Relaxed structures: P63/mmc Co(0001) on P-3m1 MgO2H2(0001)

7 cells of Co(0001) on 4 of MgO2H2(0001), with [1-540] along [11-20]; the film is strained by −4.4% and −4.4% in the plane and +4.8% along its normal. The learned potential PET-MAD placed the film on the substrate, for up to three pairs of terminations. DFT then relaxed up to 6 Å on each side of the interface, with the rest of the substrate held and the rest of the film rigid, and the same atoms of each slab alone.

The interface (Co42H32Mg16O32), relaxed in r2SCAN+rVV10:
122
Lattice="6.2395 0 0 -3.1197 5.4035 0 0 0 44.8" pbc="T T F"
H 1.571 0.891 7.187
H 4.691 0.891 7.187
H 0.011 3.593 7.187
H 3.131 3.593 7.187
O 1.565 0.896 8.142
O 4.685 0.896 8.142
O 0.005 3.598 8.142
O 3.125 3.598 8.142
Mg -1.555 2.698 9.165
Mg 1.565 2.698 9.165
Mg -3.115 5.399 9.165
Mg 0.005 5.399 9.165
O 0.007 1.796 10.211
O 3.126 1.796 10.211
O -1.553 4.498 10.211
O 1.567 4.498 10.211
H 0.002 1.798 11.171
H 3.122 1.798 11.171
H -1.558 4.5 11.171
H 1.562 4.5 11.171
H 1.56 0.901 11.791
H 4.68 0.901 11.791
H 0 3.602 11.791
H 3.12 3.602 11.791
O 1.56 0.901 12.756
O 4.68 0.901 12.756
O 0 3.602 12.756
O 3.12 3.602 12.756
Mg 0 0 13.794
Mg 3.12 0 13.794
Mg -1.56 2.702 13.794
Mg 1.56 2.702 13.794
O 0 1.801 14.832
O 3.12 1.801 14.832
O -1.56 4.503 14.832
O 1.56 4.503 14.832
H 0 1.801 15.797
H 3.12 1.801 15.797
H -1.56 4.503 15.797
H 1.56 4.503 15.797
H 1.56 0.901 16.365
H 4.68 0.901 16.365
H 0 3.602 16.365
H 3.12 3.602 16.365
O 1.56 0.901 17.33
O 4.68 0.901 17.33
O 0 3.602 17.33
O 3.12 3.602 17.33
Mg 0 0 18.368
Mg 3.12 0 18.368
Mg -1.56 2.702 18.368
Mg 1.56 2.702 18.368
O 0 1.801 19.405
O 3.12 1.801 19.405
O -1.56 4.503 19.405
O 1.56 4.503 19.405
H 0 1.799 20.367
H 3.123 1.805 20.367
H -1.564 4.505 20.367
H 1.557 4.499 20.367
H 1.574 0.899 20.969
H 4.67 0.89 20.971
H -0.012 3.609 20.972
H 3.119 3.6 20.954
O 1.562 0.897 21.93
O 4.675 0.895 21.932
O -0.005 3.602 21.933
O 3.118 3.598 21.915
Mg 1.558 2.697 22.961
Mg 4.678 2.699 22.965
Mg -0.002 5.4 22.993
Mg 3.117 5.4 22.96
O -0.001 1.797 23.992
O 3.118 1.807 23.994
O -1.57 4.497 23.994
O 1.565 4.494 23.991
H 1.581 4.399 24.947
H -0.003 1.785 24.953
H 3.173 1.87 24.952
H -1.659 4.529 24.951
Co 0.46 0.43 27.221
Co 2.686 1.199 27.238
Co 4.916 1.977 27.221
Co 0.91 2.749 27.221
Co 3.135 3.52 27.213
Co -0.87 4.289 27.237
Co 1.351 5.069 27.244
Co 5.365 0.694 29.216
Co 1.352 1.464 29.214
Co 3.582 2.237 29.211
Co -0.428 3.007 29.213
Co 1.8 3.779 29.213
Co -2.213 4.552 29.21
Co 0.016 5.324 29.229
Co 0.46 0.428 31.31
Co 2.687 1.202 31.311
Co 4.915 1.972 31.31
Co 0.904 2.745 31.31
Co 3.133 3.516 31.31
Co -0.879 4.288 31.311
Co 1.351 5.06 31.311
Co 5.362 0.687 33.34
Co 1.351 1.459 33.34
Co 3.579 2.231 33.34
Co -0.432 3.003 33.34
Co 1.796 3.775 33.34
Co -2.215 4.547 33.34
Co 0.013 5.319 33.34
Co 0.459 0.43 35.437
Co 2.688 1.202 35.437
Co 4.916 1.974 35.437
Co 0.905 2.746 35.437
Co 3.133 3.518 35.437
Co -0.878 4.289 35.437
Co 1.351 5.061 35.437
Co 5.362 0.687 37.535
Co 1.351 1.459 37.535
Co 3.579 2.231 37.535
Co -0.432 3.003 37.535
Co 1.796 3.775 37.535
Co -2.215 4.547 37.535
Co 0.013 5.319 37.535

The strained slab of P63/mmc Co(0001) alone (Co42), relaxed in r2SCAN+rVV10:
42
Lattice="6.2395 0 0 -3.1197 5.4035 0 0 0 24" pbc="T T F"
Co 0.454 0.422 6.916
Co 2.682 1.194 6.916
Co 4.91 1.966 6.916
Co 0.899 2.738 6.916
Co 3.128 3.509 6.916
Co -0.883 4.281 6.916
Co 1.345 5.053 6.916
Co 5.359 0.684 8.913
Co 1.347 1.456 8.913
Co 3.576 2.228 8.913
Co -0.435 3 8.913
Co 1.793 3.772 8.913
Co -2.218 4.544 8.913
Co 0.01 5.316 8.913
Co 0.459 0.427 11.009
Co 2.687 1.199 11.009
Co 4.915 1.971 11.009
Co 0.904 2.743 11.009
Co 3.132 3.515 11.009
Co -0.879 4.287 11.009
Co 1.35 5.059 11.009
Co 5.363 0.688 13.049
Co 1.352 1.46 13.049
Co 3.58 2.232 13.049
Co -0.431 3.004 13.049
Co 1.798 3.776 13.049
Co -2.213 4.548 13.049
Co 0.015 5.32 13.049
Co 0.461 0.431 15.147
Co 2.689 1.203 15.147
Co 4.918 1.975 15.147
Co 0.906 2.747 15.147
Co 3.135 3.519 15.147
Co -0.876 4.291 15.147
Co 1.352 5.063 15.147
Co 5.363 0.688 17.244
Co 1.352 1.46 17.244
Co 3.58 2.232 17.244
Co -0.431 3.004 17.244
Co 1.798 3.776 17.244
Co -2.213 4.548 17.244
Co 0.015 5.32 17.244
